Relaxed structures from a DFT study of a Si dangling bond (backed by three Si, a centre of the Pb family) near the interface of SiO2 on Si0.75Ge0.25(110) strained to Si

They can include metastable forms and reference structures, such as a clean host or a free molecule. Learned potentials proposed many of the starting structures, and made any amorphous part.

A reaction's end (Ge24H7O73Si128, charge +1), relaxed in HSE06:
232
Lattice="10.8886 0 0 0 11.5491 0 -0.1192 0.8476 31.2664" pbc="T T T"
Si 1.497 0.324 0.638
Si 1.511 4.098 0.557
Si 7.963 6.082 0.643
Si 7.932 2.169 0.652
Si 2.862 6.043 0.682
Si 1.466 7.905 0.665
Si 2.727 9.885 0.723
Si 2.901 2.206 0.787
Si 8.064 9.942 0.811
Si 6.629 0.225 0.866
Si 6.683 4.14 0.851
Si 6.708 8.038 0.851
Si 0 0.309 2.514
Si 9.496 2.209 2.466
Si 0.015 4.127 2.459
Si 9.493 6.029 2.471
Ge 0.011 7.956 2.577
Si 9.538 9.932 2.619
Si 4.026 6.053 2.716
Si 3.987 9.912 2.707
Si 5.344 0.253 2.793
Si 4.049 2.186 2.797
Ge 5.401 4.13 2.822
Ge 5.39 8 2.802
Si 1.232 0.276 4.544
Si 8.156 2.2 4.466
Si 1.282 4.169 4.487
Si 8.199 6.05 4.494
Si 6.784 0.296 4.619
Ge 2.605 2.205 4.646
Si 2.663 6.054 4.603
Si 1.296 7.949 4.613
Ge 2.639 9.909 4.643
Ge 8.182 9.91 4.6
Si 6.859 4.136 4.665
Si 6.824 7.95 4.674
Si 10.844 0.25 6.506
Ge 9.463 2.176 6.475
Ge 10.863 4.158 6.488
Si 4.08 6.05 6.497
Si 9.495 6.097 6.459
Si 10.858 7.987 6.548
Si 5.455 0.264 6.556
Ge 4.074 2.215 6.585
Si 5.467 4.152 6.553
Si 5.43 7.979 6.567
Si 4.082 9.906 6.562
Si 9.509 9.895 6.577
Ge 8.117 6.072 8.411
Ge 1.343 0.274 8.462
Si 6.79 0.273 8.479
Si 2.696 2.23 8.521
Si 8.12 2.197 8.46
Si 1.331 4.115 8.469
Si 6.772 4.109 8.485
Ge 2.712 6.059 8.461
Si 1.335 8.006 8.468
Si 6.744 8.017 8.518
Si 2.734 9.881 8.494
Si 8.141 9.906 8.492
Si 9.486 2.195 10.38
Si -0.017 4.093 10.394
Ge 5.41 4.134 10.447
Si 4.074 6.098 10.415
Ge 9.543 6.073 10.38
Si 0.015 8.032 10.419
Si 9.51 9.909 10.405
Si -0.039 11.828 10.425
Ge 5.397 11.823 10.427
Si 4.006 2.211 10.45
Si 5.424 7.998 10.469
Si 4.03 9.869 10.459
Si 8.127 2.201 12.302
Si 1.316 4.114 12.33
Ge 2.671 6.08 12.335
Si 1.342 11.812 12.341
Si 2.67 2.197 12.373
Si 6.783 4.105 12.394
Ge 8.129 6.069 12.361
Si 1.301 8.035 12.394
Si 6.737 8.005 12.423
Si 2.704 9.909 12.405
Ge 8.157 9.908 12.38
Si 6.772 11.845 12.379
Ge 9.524 2.228 14.226
Si 4.061 2.19 14.268
Si 5.425 4.089 14.308
Si -0.008 4.177 14.262
Ge 4.099 6.079 14.311
Si 9.52 6.086 14.283
Si -0.029 7.993 14.34
Ge 0.013 11.784 14.329
Si 5.404 11.831 14.289
Si 5.428 8.045 14.386
Si 4.028 9.922 14.376
Si 9.478 9.872 14.373
Si 1.417 4.136 16.127
Si 2.71 2.186 16.168
Si 6.754 4.109 16.229
Si 2.729 6.043 16.243
Ge 8.086 6.077 16.184
Si 6.803 11.871 16.171
Ge 8.238 2.236 16.265
Si 8.091 9.915 16.283
Si 1.335 11.843 16.327
Ge 1.299 7.971 16.352
Si 6.687 8.034 16.385
Si 2.703 9.926 16.359
Si 0.187 4.208 18.072
Si 9.508 5.94 18.051
Si 5.632 11.493 18.14
Si 9.68 2.333 18.19
Si 3.885 2.5 18.16
Si 5.492 4.176 18.206
Si 4.02 6 18.188
Si 10.677 7.958 18.249
Si 9.447 9.958 18.189
Si -0.025 11.82 18.262
Si 5.303 7.918 18.377
Si 3.962 9.897 18.381
H 4.603 1.144 18.525
O 8.578 5.497 19.34
H 3.003 2.435 19.354
O 8.638 2.749 19.393
O 1.058 4.358 19.475
O 6.557 11.597 19.454
O 6.39 4.076 19.577
O 3.124 5.967 19.557
O 8.648 10.06 19.632
O 0.886 11.612 19.613
O 3.164 10.346 19.748
O 6.093 7.662 19.808
Si 7.969 4.121 19.941
Si 1.926 5.341 20.436
Si 0.304 7.932 20.532
Si 7.514 10.798 20.502
Si 1.792 10.678 20.579
O 1.127 9.261 20.944
O 1.042 6.561 21.002
H 9.887 7.978 21.209
Si 6.121 8.163 21.347
O 6.693 9.677 21.307
O 8.267 4.136 21.494
O 8.084 11.898 21.52
O 2.516 4.509 21.667
O 4.641 8.22 22.005
O 1.962 11.473 21.952
O 6.996 7.188 22.307
O 3.083 2.105 22.575
O 4.957 3.962 22.574
Si 3.362 3.686 22.746
Si 7.705 0.826 23.027
O 6.619 2.009 23.017
Si 8.725 4.594 22.956
O 9.191 6.15 23.019
Si 2.083 0.985 23.168
O 9.957 3.697 23.448
Si 8.11 7.261 23.505
O 0.705 1.685 23.642
Si 6.085 3.407 23.611
Si 4.452 8.34 23.615
O 8.423 8.855 23.658
O 9.04 1.254 23.791
O 7.365 4.375 23.823
O 7.016 11.144 23.77
O 3.231 9.307 23.973
Si 10.21 2.28 24.194
O 4.1 6.873 24.215
O 5.839 8.901 24.243
O 2.942 4.052 24.269
Si 7.238 9.7 24.416
O 2.695 11.785 24.464
O 0.808 10.079 24.817
H 0.376 9.233 24.928
O 5.339 3.264 25.046
Si 2.402 10.274 24.976
O 7.844 6.844 25.062
Si 3.897 3.8 25.565
O 10.12 2.537 25.793
Si 3.609 6.702 25.755
O 2.009 6.957 25.872
O 7.605 9.929 25.967
O 10.3 7.155 26.142
O 9.081 4.883 26.343
O 4.014 5.237 26.303
Si 8.823 6.476 26.304
O 3.256 2.693 26.526
O 2.883 10.02 26.503
H 6.683 12.261 26.476
O 4.38 7.846 26.578
Si 9.471 3.444 26.969
Si 0.813 7.04 26.953
Si 6.782 10.897 26.993
O 5.324 10.273 27.182
Si 4.088 9.273 27.284
O 8.14 2.809 27.646
O 8.145 7.038 27.651
O 1.389 1.313 27.818
O 0.886 5.775 27.921
O 1.011 8.32 27.9
Si 2.659 2.292 27.96
O 10.493 3.596 28.213
O 7.498 10.892 28.437
O 9.882 12.037 28.572
O 2.185 3.642 28.721
O 9.693 9.441 28.733
O 3.76 1.508 28.849
Si 0.803 4.468 28.839
O 3.872 8.885 28.842
O 7.391 4.96 28.944
Si 7.465 3.365 29.012
Si 7.432 6.556 29.01
Si 0.553 12.129 28.985
O 5.944 2.854 29.101
O 5.926 7.148 29.095
Si 0.366 9.194 29.077
O 1.124 10.623 29.15
Si 8.942 10.825 29.105
Si 4.809 2.081 29.933
Si 4.771 7.992 29.856
O 8.315 2.927 30.331
O 8.317 6.987 30.309
O 0.673 1.332 30.414
O 0.56 4.859 30.387
O 0.49 8.524 30.537
O 3.781 6.992 30.66
O 8.843 10.915 30.707
O 5.517 0.922 30.804
O 3.996 3.06 30.93
O 5.514 9 30.873
H 3.562 10.751 30.859
H 5.585 5.032 31.005

A reaction's end (Ge24H7O73Si128, charge +1), relaxed in HSE06:
232
Lattice="10.8886 0 0 0 11.5491 0 -0.1192 0.8476 31.2664" pbc="T T T"
Si 1.496 0.324 0.64
Si 1.51 4.099 0.557
Si 7.962 6.082 0.642
Si 7.931 2.169 0.652
Si 2.86 6.043 0.683
Si 1.465 7.905 0.666
Si 2.726 9.885 0.725
Si 2.899 2.207 0.788
Si 8.063 9.941 0.813
Si 6.628 0.225 0.867
Si 6.681 4.14 0.851
Si 6.707 8.038 0.853
Si -0.001 0.308 2.515
Si 9.495 2.208 2.467
Si 0.014 4.126 2.461
Si 9.492 6.027 2.471
Ge 0.01 7.955 2.579
Si 9.538 9.93 2.621
Si 4.025 6.052 2.717
Si 3.987 9.91 2.708
Si 5.344 0.252 2.794
Si 4.048 2.185 2.798
Ge 5.4 4.129 2.824
Ge 5.389 7.998 2.804
Si 1.232 0.273 4.546
Si 8.157 2.198 4.467
Si 1.281 4.167 4.488
Si 8.199 6.048 4.495
Si 6.784 0.294 4.62
Ge 2.605 2.203 4.647
Si 2.663 6.051 4.604
Si 1.296 7.946 4.615
Ge 2.639 9.906 4.644
Ge 8.182 9.908 4.601
Si 6.859 4.134 4.666
Si 6.824 7.948 4.676
Si 10.845 0.246 6.508
Ge 9.464 2.172 6.477
Ge -0.025 4.155 6.49
Si 4.08 6.046 6.498
Si 9.495 6.094 6.461
Si 10.858 7.984 6.549
Si 5.455 0.26 6.558
Ge 4.075 2.211 6.585
Si 5.467 4.149 6.553
Si 5.43 7.975 6.568
Si 4.082 9.902 6.563
Si 9.509 9.892 6.577
Ge 8.117 6.068 8.413
Ge 1.344 0.269 8.464
Si 6.791 0.268 8.481
Si 2.697 2.225 8.522
Si 8.121 2.192 8.462
Si 1.332 4.11 8.472
Si 6.773 4.104 8.486
Ge 2.713 6.054 8.463
Si 1.336 8.001 8.47
Si 6.744 8.012 8.519
Si 2.736 9.876 8.496
Si 8.142 9.9 8.49
Si 4.01 2.204 10.45
Si 9.486 2.189 10.383
Si -0.017 4.087 10.396
Ge 5.412 4.128 10.447
Si 4.075 6.092 10.417
Ge 9.543 6.067 10.383
Si 0.016 8.025 10.421
Si 9.512 9.902 10.401
Si -0.039 11.822 10.426
Ge 5.401 11.815 10.431
Si 5.428 7.991 10.472
Si 4.033 9.862 10.461
Si 8.13 2.195 12.307
Si 1.314 4.107 12.333
Ge 2.671 6.071 12.337
Si 1.342 11.802 12.342
Si 2.664 2.189 12.366
Si 6.783 4.098 12.395
Ge 8.135 6.058 12.37
Si 1.303 8.027 12.397
Si 6.743 7.996 12.426
Si 2.706 9.901 12.407
Ge 8.162 9.9 12.374
Si 6.776 11.837 12.383
Ge 9.523 2.221 14.234
Si 4.066 2.175 14.253
Si 5.42 4.082 14.306
Si 0.008 4.158 14.276
Ge 4.097 6.076 14.316
Si 9.531 6.069 14.292
Si -0.027 7.984 14.345
Ge 0.014 11.78 14.331
Si 5.412 11.821 14.297
Si 5.431 8.037 14.387
Si 4.03 9.916 14.377
Si 9.48 9.866 14.367
Si 1.445 4.124 16.141
Si 2.728 2.164 16.185
Si 6.755 4.091 16.224
Ge 8.09 6.067 16.192
Si 6.769 11.84 16.21
Ge 8.22 2.2 16.265
Si 2.732 6.043 16.253
Si 8.081 9.905 16.259
Si 1.341 11.823 16.329
Ge 1.295 7.974 16.363
Si 6.687 8.024 16.388
Si 2.713 9.917 16.364
Si 4.352 2.183 17.871
Si 0.199 4.195 18.071
Si 9.52 5.936 18.058
Si 9.675 2.328 18.181
Si 5.486 4.18 18.223
Si 4.016 6.016 18.203
Si 9.404 9.975 18.172
Si 5.495 11.721 18.195
Si 10.653 7.976 18.251
Si -0.035 11.81 18.259
Si 5.299 7.95 18.379
Si 3.979 9.959 18.38
H 2.83 2.341 19.437
O 8.643 2.75 19.392
O 8.598 5.495 19.352
O 1.1 4.308 19.466
O 6.442 11.728 19.523
O 6.399 4.09 19.58
O 3.114 5.985 19.568
O 8.534 10.123 19.564
O 0.866 11.592 19.617
H 3.368 1.947 19.811
O 6.092 7.677 19.807
O 3.138 10.32 19.755
Si 7.979 4.121 19.946
Si 1.919 5.335 20.432
Si 0.276 7.925 20.529
Si 7.433 10.865 20.477
Si 1.772 10.655 20.585
O 0.995 6.534 20.977
O 1.105 9.244 20.97
H 9.855 7.975 21.201
Si 6.112 8.193 21.341
O 6.644 9.72 21.29
O 8.268 4.13 21.5
O 8.073 11.909 21.518
O 2.514 4.517 21.672
O 1.951 11.474 21.948
O 4.635 8.222 22.008
O 7.002 7.223 22.296
O 3.071 2.109 22.561
O 4.949 3.963 22.579
Si 3.355 3.689 22.753
Si 7.7 0.833 23.024
O 6.612 2.015 23.025
Si 8.72 4.602 22.96
O 9.183 6.159 23.014
Si 2.073 0.986 23.164
O 9.954 3.71 23.457
Si 8.109 7.277 23.501
O 0.701 1.693 23.64
Si 6.08 3.414 23.617
Si 4.452 8.344 23.618
O 8.426 8.869 23.663
O 9.037 1.264 23.785
O 7.357 4.385 23.823
O 7.015 11.154 23.776
O 3.231 9.31 23.98
Si 10.205 2.288 24.195
O 4.1 6.877 24.219
O 5.84 8.908 24.244
O 2.933 4.046 24.276
Si 7.237 9.71 24.42
O 2.69 11.79 24.459
O 0.806 10.082 24.819
H 0.376 9.234 24.92
Si 2.4 10.279 24.978
O 5.335 3.274 25.052
O 7.842 6.853 25.057
Si 3.892 3.804 25.573
O 10.117 2.54 25.795
Si 3.604 6.708 25.757
O 2.004 6.963 25.87
O 7.602 9.935 25.971
O 10.296 7.159 26.144
O 9.074 4.887 26.34
O 4.004 5.242 26.307
Si 8.818 6.48 26.301
H 6.681 0.718 26.484
O 3.254 2.694 26.532
O 2.879 10.03 26.506
O 4.373 7.853 26.581
Si 9.466 3.449 26.968
Si 0.809 7.043 26.953
Si 6.779 10.902 26.998
O 5.32 10.279 27.184
Si 4.083 9.28 27.288
O 8.136 2.813 27.645
O 8.137 7.04 27.648
O 1.384 1.315 27.821
O 0.886 5.777 27.92
O 1.009 8.323 27.902
Si 2.655 2.292 27.965
O 10.488 3.602 28.213
O 7.493 10.892 28.443
O 9.878 12.037 28.575
O 2.181 3.643 28.725
O 9.69 9.441 28.734
Si 0.8 4.472 28.84
O 3.869 8.891 28.845
O 3.755 1.507 28.854
O 7.383 4.962 28.943
Si 7.461 3.367 29.012
Si 7.426 6.558 29.009
Si 0.549 12.13 28.987
O 5.941 2.853 29.101
O 5.922 7.151 29.094
Si 0.363 9.195 29.079
Si 8.939 10.825 29.108
O 1.12 10.624 29.152
Si 4.807 2.081 29.935
Si 4.768 7.995 29.857
O 8.312 2.93 30.331
O 8.313 6.988 30.307
O 0.67 1.333 30.416
O 0.557 4.862 30.388
O 0.488 8.524 30.539
O 3.778 6.994 30.66
O 8.843 10.914 30.71
O 5.515 0.922 30.806
O 3.995 3.061 30.932
O 5.512 9.001 30.875
H 3.56 10.751 30.86
H 5.582 5.032 31.007
